Relaxed structures from a DFT study of these cases:
- (ethylcyclopentadienyl)(pyrrolyl)ruthenium adsorbed on amorphous MoO3 with 4.1 OH per nm² (a model of molybdenum's native oxide)
- the reaction Ru(EtCp)(NC4H4) → RuC11H13N(H)* (in which the surface's O-H bond parts, with what it took from the surface in brackets; Ru(EtCp)(NC4H4) = (ethylcyclopentadienyl)(pyrrolyl)ruthenium) on amorphous MoO3 with 4.1 OH per nm² (a model of molybdenum's native oxide)
- the reaction O-H* + Ru(EtCp)(NC4H4) → O-Ru(EtCp)* + pyrrole (Ru(EtCp)(NC4H4) = (ethylcyclopentadienyl)(pyrrolyl)ruthenium) on amorphous MoO3 with 4.1 OH per nm² (a model of molybdenum's native oxide)
- the reaction O-H* + Ru(EtCp)(NC4H4) → O-Ru(NC4H4)* + EtCpH (Ru(EtCp)(NC4H4) = (ethylcyclopentadienyl)(pyrrolyl)ruthenium) on amorphous MoO3 with 4.1 OH per nm² (a model of molybdenum's native oxide)
- the reaction Ru(EtCp)(NC4H4) → C11H12NRu* + H* (by C-H scission; Ru(EtCp)(NC4H4) = (ethylcyclopentadienyl)(pyrrolyl)ruthenium) on amorphous MoO3 with 4.1 OH per nm² (a model of molybdenum's native oxide)

They can include metastable forms and reference structures, such as a clean host or a free molecule. Learned potentials proposed many of the starting structures, and made any amorphous part.

A slab (C4H9Mo24NO75Ru), relaxed in r2SCAN+rVV10 with the first 43 atoms held:
114
Lattice="13 0 0 -6.5 11.2583 0 0 0 35" pbc="T T F"
O -2.15 4.494 6
O -0.95 9.185 7.228
O 8.567 1.091 7.396
Mo -2.117 4.834 7.626
O -1.539 6.527 7.747
O 6.435 5.624 7.984
O 9.152 5.327 8.115
O -0.499 4.086 8.322
O 10.257 3.019 8.43
O 5.812 8.746 8.506
O 2.169 2.164 8.592
O 3.189 4.625 8.637
Mo -1.074 8.255 8.609
O 0.763 7.199 8.722
Mo 8.962 1.84 8.828
O 2.924 8.847 8.979
O 7.749 3.328 9.081
Mo 7.602 5.463 9.164
O -2.623 8.65 9.317
O 4.824 2.537 9.488
Mo 2.947 3.269 9.6
O 0.022 9.267 9.84
O 9.829 0.616 9.915
O -0.38 1.605 9.936
O 7.693 7.056 9.885
Mo 1.635 8.255 9.87
Mo -0.29 3.282 9.985
O -5.095 9.765 10.029
O 7.378 1.193 10.089
Mo 6.277 8.704 10.109
O -2.503 11.09 10.23
Mo 6.331 2.698 10.397
O 1.331 3.843 10.587
O 6.424 4.612 10.554
O -1.199 6.78 10.633
O 5.244 7.024 10.683
O 5.21 9.742 10.908
Mo -3.538 9.984 10.949
O 9.081 5.018 10.977
O -1.529 3.874 11.064
O 2.178 7.141 11.236
O 3.85 4.557 11.278
O 2.118 9.838 11.312
O 3.03 2.064 11.454
Mo 9.026 0.248 11.618
O 9.109 2.452 11.697
Mo 4.908 5.761 11.889
O -2.712 8.584 11.979
O 5.978 2.441 12.055
Mo 9.691 4.042 12.269
Mo -1.503 7.228 12.258
O 7.148 8.296 12.337
O -4.085 10.924 12.336
O 10.324 0.179 12.655
O 0.163 7.732 12.754
O 7.561 0.53 12.853
O -2.119 5.731 12.94
O 6.13 5.151 13.087
O 3.903 6.66 13.085
Mo 2.827 1.746 13.154
O 0.945 2.252 13.184
Mo 1.953 7.041 13.219
O 4.582 0.714 13.604
O 11.116 3.026 13.554
O 8.626 4.376 13.608
O 1.456 5.556 13.841
O 3.497 3.119 13.852
Mo 6.312 1.171 13.999
Mo 7.122 8.376 14.07
Mo -0.527 2.174 14.302
O -1.84 8.02 14.422
O 2.164 8.161 14.493
O 12.08 0.519 14.576
O 6.584 2.834 14.644
O 5.652 9.132 14.677
O -4.477 9.193 14.719
O 7.305 6.715 14.804
O 2.214 0.805 14.89
Mo 6.782 4.76 14.893
H -2.198 10.762 14.874
H 2.797 9.534 15.092
O 6.594 0.208 15.344
O 3.267 10.356 15.395
O 5.386 4.979 15.767
H 8.558 6.915 15.769
O -2.411 10.401 15.765
O -0.286 2.808 15.92
Mo -2.391 8.411 16.004
H -0.913 4.752 16.13
O -1.62 5.418 16.162
Mo 4.906 10.377 16.213
O 8.077 4.612 16.253
O -3.622 6.938 16.333
Mo -4.318 11.066 16.377
O -6.018 10.635 16.567
Mo 9.777 4.883 17.015
O -1.111 8.152 17.035
O 11.273 0.597 17.172
O 10.338 3.222 17.181
O 4.844 9.11 17.32
O -3.747 9.343 17.368
O 2.53 0.902 17.608
H -4.452 8.788 17.719
Ru -1.063 2.297 17.916
H 1.637 3.111 18.403
O 9.656 5.41 18.615
C 0.724 2.885 18.931
N -0.249 3.858 19.124
H 0.897 0.722 19.434
C 0.334 1.64 19.484
C -1.285 3.208 19.785
C -0.98 1.831 20.015
H 10.813 3.746 20.039
H 11.394 1.098 20.499

A slab (C11H19Mo24NO75Ru), relaxed in r2SCAN+rVV10 with the first 43 atoms held:
131
Lattice="13 0 0 -6.5 11.2583 0 0 0 35" pbc="T T F"
O -2.151 4.494 6
O -0.95 9.185 7.228
O 8.567 1.091 7.396
Mo -2.117 4.834 7.626
O -1.539 6.527 7.747
O 6.435 5.624 7.984
O 9.152 5.327 8.115
O -0.499 4.087 8.322
O 10.257 3.019 8.429
O 5.813 8.746 8.506
O 2.169 2.164 8.592
O 3.189 4.625 8.637
Mo -1.074 8.255 8.609
O 0.763 7.199 8.722
Mo 8.963 1.84 8.828
O 2.924 8.847 8.979
O 7.749 3.328 9.081
Mo 7.602 5.463 9.164
O -2.623 8.65 9.317
O 4.824 2.537 9.488
Mo 2.947 3.269 9.6
O 0.022 9.267 9.84
O 9.829 0.616 9.915
O -0.38 1.605 9.936
O 7.693 7.056 9.885
Mo 1.635 8.255 9.87
Mo -0.291 3.282 9.985
O -5.095 9.765 10.029
O 7.378 1.193 10.089
Mo 6.277 8.704 10.109
O -2.503 11.09 10.23
Mo 6.331 2.698 10.397
O 1.331 3.843 10.587
O 6.424 4.612 10.554
O -1.199 6.78 10.633
O 5.244 7.024 10.683
O 5.21 9.742 10.908
Mo -3.538 9.984 10.949
O 9.081 5.018 10.977
O -1.529 3.874 11.064
O 2.178 7.141 11.236
O 3.85 4.557 11.278
O 2.118 9.838 11.312
O 3.043 2.04 11.442
Mo 9.034 0.257 11.637
O 9.114 2.454 11.723
Mo 4.886 5.779 11.888
O -2.701 8.589 11.985
O 5.987 2.442 12.058
Mo 9.754 4.052 12.237
Mo -1.496 7.244 12.256
O 7.178 8.3 12.358
O -4.083 10.887 12.351
O 10.349 0.197 12.663
O 0.164 7.767 12.755
O 7.587 0.546 12.898
O -2.145 5.758 12.95
O 0.845 1.951 13.024
O 6.156 5.194 13.034
Mo 2.806 1.713 13.136
O 3.894 6.671 13.114
Mo 1.956 7.077 13.219
O 11.125 3.103 13.523
O 4.523 0.794 13.649
O 8.617 4.383 13.665
O 3.232 3.183 13.82
O 1.437 5.604 13.847
Mo 6.307 1.177 14.027
Mo 7.14 8.388 14.091
Mo -0.497 2.234 14.242
O -1.838 8.022 14.446
O 2.178 8.202 14.501
O 6.648 2.83 14.651
Mo 7.04 4.742 14.663
O 5.705 9.233 14.683
O 7.338 6.723 14.817
O -4.444 9.189 14.762
O 11.966 0.729 14.961
O 2.175 0.805 14.978
H 2.845 9.481 15.02
H -2.2 10.76 14.994
O 6.516 0.225 15.4
O 3.34 10.289 15.37
O 0.128 3.224 15.49
O 5.536 4.997 15.741
H 8.629 6.748 15.827
H -0.644 4.637 15.854
O -2.437 10.369 15.862
Mo -2.422 8.361 16.027
O -1.309 5.317 16.148
O -3.508 6.735 16.318
Mo 4.9 10.374 16.29
O 8.161 4.468 16.441
C 4.406 4.811 16.379
Mo -4.366 11.019 16.419
N 3.875 3.55 16.578
O -6.093 10.608 16.638
O 10.418 2.987 16.8
H 7.798 3.704 16.924
Mo 10.141 4.673 16.928
C 3.571 5.852 16.909
H 3.767 6.911 16.866
O -1.143 8.09 17.062
H 10.81 1.378 17.218
C 2.66 3.783 17.195
H 6.498 2.387 17.335
O 4.85 9.014 17.272
H 2.005 2.962 17.431
C 2.43 5.174 17.404
O -3.829 9.219 17.361
O 10.969 0.44 17.488
O 2.486 0.774 17.712
H -4.552 8.685 17.706
H 1.552 5.621 17.843
H 7.357 0.968 17.922
C 6.99 1.952 18.213
H 7.861 2.547 18.512
Ru 4.213 4.485 18.514
O -2.819 5.011 18.575
H 5.161 1.204 19.061
H 7.033 4.667 19.331
C 5.985 1.858 19.355
C 6.046 4.46 19.72
C 5.417 3.175 19.782
H 6.465 1.387 20.221
C 5.141 5.438 20.234
H 5.325 6.499 20.311
C 4.122 3.369 20.366
H 3.396 2.589 20.538
C 3.952 4.76 20.645
H 3.078 5.22 21.078

A slab (C11H19Mo24NO75Ru, net moment 2 μB), relaxed in r2SCAN+rVV10 with the first 43 atoms held:
131
Lattice="13 0 0 -6.5 11.2583 0 0 0 35" pbc="T T F"
O -2.151 4.494 6
O -0.95 9.185 7.228
O 8.567 1.091 7.396
Mo -2.117 4.834 7.626
O -1.539 6.527 7.747
O 6.435 5.624 7.984
O 9.152 5.327 8.115
O -0.499 4.087 8.322
O 10.257 3.019 8.429
O 5.813 8.746 8.506
O 2.169 2.164 8.592
O 3.189 4.625 8.637
Mo -1.074 8.255 8.609
O 0.763 7.199 8.722
Mo 8.963 1.84 8.828
O 2.924 8.847 8.979
O 7.749 3.328 9.081
Mo 7.602 5.463 9.164
O -2.623 8.65 9.317
O 4.824 2.537 9.488
Mo 2.947 3.269 9.6
O 0.022 9.267 9.84
O 9.829 0.616 9.915
O -0.38 1.605 9.936
O 7.693 7.056 9.885
Mo 1.635 8.255 9.87
Mo -0.291 3.282 9.985
O -5.095 9.765 10.029
O 7.378 1.193 10.089
Mo 6.277 8.704 10.109
O -2.503 11.09 10.23
Mo 6.331 2.698 10.397
O 1.331 3.843 10.587
O 6.424 4.612 10.554
O -1.199 6.78 10.633
O 5.244 7.024 10.683
O 5.21 9.742 10.908
Mo -3.538 9.984 10.949
O 9.081 5.018 10.977
O -1.529 3.874 11.064
O 2.178 7.141 11.236
O 3.85 4.557 11.278
O 2.118 9.838 11.312
O 3.047 2.032 11.442
Mo 9.025 0.254 11.632
O 9.117 2.457 11.683
Mo 4.883 5.78 11.895
O -2.702 8.59 11.992
O 5.974 2.447 12.057
Mo 9.738 4.041 12.24
Mo -1.494 7.243 12.254
O 7.187 8.318 12.351
O -4.08 10.89 12.351
O 10.335 0.199 12.666
O 0.164 7.773 12.745
O 7.575 0.574 12.866
O 0.839 1.918 13.013
O -2.125 5.757 12.957
Mo 2.795 1.71 13.13
O 6.111 5.203 13.058
O 3.875 6.682 13.113
Mo 1.951 7.061 13.221
O 11.122 3.067 13.513
O 8.644 4.364 13.635
O 4.519 0.812 13.664
O 3.193 3.194 13.798
O 1.416 5.581 13.82
Mo 6.3 1.193 14.026
Mo 7.188 8.405 14.086
Mo -0.507 2.198 14.232
O -1.818 8.031 14.469
O 2.142 8.166 14.526
O 6.63 2.814 14.678
Mo 7.057 4.771 14.71
O 5.717 9.19 14.692
O -4.43 9.27 14.727
O 7.457 6.765 14.816
O 11.96 0.692 14.95
O 2.181 0.824 15.005
H 2.822 9.431 15.028
H -2.162 10.759 15.033
O 6.57 0.184 15.348
O 3.338 10.235 15.365
O 0.113 3.189 15.482
O 5.517 5.234 15.777
H 8.697 6.758 15.834
H -0.618 4.6 15.858
O -2.412 10.372 15.897
Mo -2.368 8.363 16.06
O -1.25 5.295 16.19
C 4.373 4.912 16.299
Mo 4.901 10.32 16.274
N 3.931 3.605 16.425
O -3.45 6.737 16.351
Mo -4.363 11.005 16.42
O 8.213 4.47 16.459
O -6.084 10.584 16.635
O 10.444 2.988 16.862
H 7.874 3.666 16.887
C 3.438 5.85 16.863
H 3.557 6.921 16.89
C 2.675 3.711 16.992
Mo 10.191 4.677 16.971
O -1.072 8.1 17.075
H 10.836 1.336 17.215
H 2.074 2.834 17.157
H 6.458 2.429 17.308
C 2.33 5.068 17.263
O 4.853 8.975 17.275
O -3.822 9.189 17.346
O 10.98 0.395 17.472
O 2.487 0.735 17.737
H 1.402 5.423 17.684
H -4.538 8.638 17.679
H 7.321 0.999 17.875
C 6.912 1.96 18.188
Ru 4.096 4.436 18.428
H 7.744 2.565 18.566
O -2.769 5.036 18.614
H 5.055 1.124 18.885
C 5.843 1.782 19.261
H 6.825 4.6 19.5
C 5.213 3.059 19.719
C 5.816 4.354 19.799
H 6.282 1.278 20.131
H 3.142 2.397 20.231
C 3.866 3.197 20.189
C 4.849 5.287 20.285
H 5.005 6.341 20.45
C 3.641 4.565 20.539
H 2.722 4.983 20.917
